Relaxed crystal structures

LuV(BO3)2 (R-3), relaxed in r2SCAN:
{"group": "R-3", "cell": {"a": 4.768, "c": 15.358}, "sites": [["Lu", "3a", 0, 0, 0], ["V", "3b", 0, 0, 0.5], ["B", "6c", 0, 0, 0.2428], ["O", "18f", 0.2775, -0.0213, 0.2449]]}

LuBeCrO4 (Pnma), relaxed in r2SCAN:
{"group": "Pbnm", "cell": {"a": 4.671, "b": 10.471, "c": 6.035}, "sites": [["Cr", "4a", 0, 0, 0], ["Lu", "4c", 0.9784, 0.2749, 0.25], ["Be", "4c", 0.4161, 0.0808, 0.25], ["O", "4c", 0.7594, 0.0776, 0.25], ["O", "4c", 0.2594, 0.44, 0.25], ["O", "8d", 0.2586, 0.1501, 0.0354]]}

Lu2Be2CoAlO8 (P21/c), relaxed in r2SCAN:
{"group": "P2_1/c", "cell": {"a": 5.911, "b": 4.606, "c": 10.374, "beta": 90.44}, "sites": [["Co", "2a", 0, 0, 0], ["Al", "2b", 0.5, 0, 0], ["Lu", "4e", 0.249, 0.9785, 0.2745], ["Be", "4e", 0.249, 0.4139, 0.0761], ["O", "4e", 0.2528, 0.7621, 0.0738], ["O", "4e", 0.2525, 0.2762, 0.4373], ["O", "4e", 0.0333, 0.2559, 0.1452], ["O", "4e", 0.4692, 0.2501, 0.1444]]}

LuMgCrO4 (Imma), relaxed in r2SCAN:
{"group": "Imma", "cell": {"a": 6.338, "b": 6.041, "c": 8.68}, "sites": [["Cr", "4a", 0, 0, 0], ["Lu", "4d", 0.25, 0.25, 0.75], ["Mg", "4e", 0, 0.25, 0.3687], ["O", "8h", 0, -0.0064, 0.2316], ["O", "8i", 0.221, 0.25, 0.0031]]}

Lu2Be2CoGaO8 (P21/c), relaxed in r2SCAN:
{"group": "P2_1/c", "cell": {"a": 5.995, "b": 4.633, "c": 10.397, "beta": 90.74}, "sites": [["Co", "2a", 0, 0, 0], ["Ga", "2b", 0.5, 0, 0], ["Lu", "4e", 0.247, 0.977, 0.2746], ["Be", "4e", 0.2431, 0.4143, 0.0781], ["O", "4e", 0.2428, 0.7604, 0.0754], ["O", "4e", 0.244, 0.2709, 0.4381], ["O", "4e", 0.0316, 0.2525, 0.1462], ["O", "4e", 0.4631, 0.2623, 0.1491]]}

LuBeCrO4 (Pnma), relaxed in r2SCAN:
{"group": "Pnma", "cell": {"a": 9.816, "b": 3.228, "c": 9.468}, "sites": [["Cr", "4c", 0.1113, 0.25, 0.5565], ["Lu", "4c", 0.0977, 0.25, 0.1493], ["Be", "4c", 0.1931, 0.25, 0.8587], ["O", "4c", 0.0417, 0.25, 0.8906], ["O", "4c", 0.2543, 0.25, 0.7128], ["O", "4c", 0.2777, 0.25, -0.0061], ["O", "4c", 0.0047, 0.25, 0.3787]]}

LuBeCrO4 (Pnma), relaxed in r2SCAN:
{"group": "Pbnm", "cell": {"a": 4.717, "b": 10.041, "c": 6.178}, "sites": [["Lu", "4a", 0, 0, 0], ["Cr", "4c", 1.0026, 0.2713, 0.25], ["Be", "4c", 0.4387, 0.1079, 0.25], ["O", "4c", 0.7715, 0.105, 0.25], ["O", "4c", 0.194, 0.4457, 0.25], ["O", "8d", 0.2753, 0.1771, 0.0384]]}
